Relaxed surfaces of InAs2La2SbPr (P4/nmm)

Miller indices refer to the conventional cell with roughly a = 4.4 Å, c = 21.7 Å. A slab's termination, or an adsorbate's site, needn't be the most stable one. Unless it was free, the lattice is the bulk crystal's, which may come from another functional.

A (001) slab (4 As, 2 In, 4 La, 2 Pr and 2 Sb atoms), relaxed in RPBE:
14
Lattice="4.4774 0 0 0 4.4774 0 0 0 34.421" pbc="T T F"
Sb 1.119 1.119 7.744
Pr 3.358 3.358 8.09
La 1.119 1.119 11.069
As 3.358 3.358 11.092
As 1.119 1.119 14.098
La 3.358 3.358 14.146
In 1.119 1.119 16.82
In 3.358 3.358 17.601
La 1.119 1.119 20.275
As 3.358 3.358 20.323
As 1.119 1.119 23.329
La 3.358 3.358 23.352
Pr 1.119 1.119 26.331
Sb 3.358 3.358 26.677

A (001) slab with H added as an adsorbate (8 As, 1 H, 4 In, 8 La, 4 Pr and 4 Sb atoms), relaxed in RPBE with the first 14 atoms held:
29
Lattice="4.4774 4.4774 0 -4.4774 4.4774 0 0 0 34.421" pbc="T T F"
Sb 1.119 1.119 6.494
Sb 1.119 5.597 6.494
Pr -1.119 3.358 6.84
Pr 3.358 3.358 6.84
La 1.119 1.119 9.819
As -1.119 3.358 9.842
As 3.358 3.358 9.842
La 1.119 5.597 9.819
As 1.119 1.119 12.848
As 1.119 5.597 12.848
La -1.119 3.358 12.896
La 3.358 3.358 12.896
In 1.119 1.119 15.57
In 1.119 5.597 15.57
In -1.119 3.356 16.324
In -1.119 7.832 16.329
As -1.119 3.349 19.038
La -3.361 5.587 19.003
La 1.122 5.587 19.003
As -1.119 7.824 19.048
La -1.119 3.353 22.043
As 1.106 1.111 22.077
As 1.133 5.588 22.077
La -1.119 7.818 22.066
Pr 1.019 1.138 25.035
Pr 1.219 5.615 25.035
Sb -1.119 7.767 25.419
Sb -1.119 3.529 25.458
H -1.119 1.726 26.058

A (001) slab with H added as an adsorbate (8 As, 1 H, 4 In, 8 La, 4 Pr and 4 Sb atoms), relaxed in RPBE with the first 14 atoms held:
29
Lattice="4.4774 4.4774 0 -4.4774 4.4774 0 0 0 34.421" pbc="T T F"
Sb 1.119 1.119 6.494
Sb 1.119 5.597 6.494
Pr -1.119 3.358 6.84
Pr 3.358 3.358 6.84
La 1.119 1.119 9.819
As -1.119 3.358 9.842
As 3.358 3.358 9.842
La 1.119 5.597 9.819
As 1.119 1.119 12.848
As 1.119 5.597 12.848
La -1.119 3.358 12.896
La 3.358 3.358 12.896
In 1.119 1.119 15.57
In 1.119 5.597 15.57
In -1.12 3.358 16.325
In 3.358 3.358 16.325
As -1.118 3.358 19.042
As 3.357 3.358 19.042
La -3.358 5.595 18.999
La 1.119 5.598 18.999
La -1.118 3.358 22.052
La 3.356 3.358 22.052
As -3.358 5.59 22.075
As 1.119 5.604 22.075
Pr -3.358 5.552 25.037
Pr 1.119 5.642 25.037
Sb -1.07 3.358 25.449
Sb 3.309 3.358 25.449
H -3.358 3.358 25.863

A (001) slab with H added as an adsorbate (8 As, 1 H, 4 In, 8 La, 4 Pr and 4 Sb atoms), relaxed in RPBE with the first 14 atoms held:
29
Lattice="4.4774 4.4774 0 -4.4774 4.4774 0 0 0 34.421" pbc="T T F"
Sb 1.119 1.119 6.494
Sb 1.119 5.597 6.494
Pr -1.119 3.358 6.84
Pr 3.358 3.358 6.84
La 1.119 1.119 9.819
As -1.119 3.358 9.842
As 3.358 3.358 9.842
La 1.119 5.597 9.819
As 1.119 1.119 12.848
As 1.119 5.597 12.848
La -1.119 3.358 12.896
La 3.358 3.358 12.896
In 1.119 1.119 15.57
In 1.119 5.597 15.57
In -1.119 3.358 16.328
In 3.358 3.358 16.328
La 1.119 1.119 18.978
As -1.119 3.358 19.04
As 3.358 3.358 19.046
La 1.119 5.597 18.978
La 3.358 3.358 22.001
As 1.119 1.119 22.064
La -1.119 3.358 22.053
As 1.119 5.597 22.064
Pr 1.119 1.119 24.994
Pr 1.119 5.597 24.994
Sb -1.119 3.358 25.388
Sb 3.358 3.358 25.638
H 3.358 3.358 27.364

A (001) slab with CO added as an adsorbate (8 As, 1 C, 4 In, 8 La, 1 O, 4 Pr and 4 Sb atoms), relaxed in RPBE with the first 14 atoms held:
30
Lattice="4.4774 4.4774 0 -4.4774 4.4774 0 0 0 34.421" pbc="T T F"
Sb 1.119 1.119 6.494
Sb 1.119 5.597 6.494
Pr -1.119 3.358 6.84
Pr 3.358 3.358 6.84
La 1.119 1.119 9.819
As -1.119 3.358 9.842
As 3.358 3.358 9.842
La 1.119 5.597 9.819
As 1.119 1.119 12.848
As 1.119 5.597 12.848
La -1.119 3.358 12.896
La 3.358 3.358 12.896
In 1.119 1.119 15.57
In 1.119 5.597 15.57
In -1.119 3.358 16.344
In 3.358 3.358 16.344
La 1.119 1.122 19.023
La 1.119 5.599 19.025
As -1.119 3.361 19.065
As 3.358 3.361 19.065
As 1.119 1.123 22.092
La -1.119 3.362 22.104
La 3.358 3.362 22.104
As 1.119 5.599 22.059
Pr 1.119 1.124 25.082
Pr 1.119 5.601 25.124
Sb -1.12 3.361 25.455
Sb 3.359 3.361 25.455
C 1.119 5.404 27.883
O 1.119 5.293 29.021

A (001) slab with CO added as an adsorbate (8 As, 1 C, 4 In, 8 La, 1 O, 4 Pr and 4 Sb atoms), relaxed in RPBE with the first 14 atoms held:
30
Lattice="4.4774 4.4774 0 -4.4774 4.4774 0 0 0 34.421" pbc="T T F"
Sb 1.119 1.119 6.494
Sb 1.119 5.597 6.494
Pr -1.119 3.358 6.84
Pr 3.358 3.358 6.84
La 1.119 1.119 9.819
As -1.119 3.358 9.842
As 3.358 3.358 9.842
La 1.119 5.597 9.819
As 1.119 1.119 12.848
As 1.119 5.597 12.848
La -1.119 3.358 12.896
La 3.358 3.358 12.896
In 1.119 1.119 15.57
In 1.119 5.597 15.57
In -1.118 3.359 16.339
In 3.357 3.358 16.343
La 1.12 1.121 19.016
La 1.121 5.599 19.015
As -1.118 3.361 19.06
As 3.359 3.359 19.066
As 1.117 1.121 22.081
La -1.118 3.363 22.087
As 1.123 5.599 22.081
La -1.119 7.834 22.094
Pr 1.119 1.121 25.075
Pr 1.126 5.598 25.075
Sb -1.116 3.363 25.436
Sb -1.116 7.834 25.444
O 3.307 4.303 30.429
C -1.162 7.641 30.383

A (001) slab (8 As, 4 In, 8 La, 4 Pr and 4 Sb atoms), relaxed in RPBE with the first 14 atoms held:
28
Lattice="4.4774 4.4774 0 -4.4774 4.4774 0 0 0 34.421" pbc="T T F"
Sb 1.119 1.119 6.494
Sb 1.119 5.597 6.494
Pr -1.119 3.358 6.84
Pr 3.358 3.358 6.84
La 1.119 1.119 9.819
As -1.119 3.358 9.842
As 3.358 3.358 9.842
La 1.119 5.597 9.819
As 1.119 1.119 12.848
As 1.119 5.597 12.848
La -1.119 3.358 12.896
La 3.358 3.358 12.896
In 1.119 1.119 15.57
In 1.119 5.597 15.57
In -1.119 3.358 16.342
In 3.358 3.358 16.342
La 1.119 1.121 19.016
La 1.119 5.598 19.01
As -1.119 3.36 19.064
As 3.358 3.36 19.064
As 1.119 1.122 22.079
La -1.12 3.36 22.093
La 3.359 3.36 22.093
As 1.119 5.598 22.079
Pr 1.119 1.123 25.073
Pr 1.119 5.597 25.073
Sb -1.121 3.36 25.436
Sb 3.36 3.36 25.436
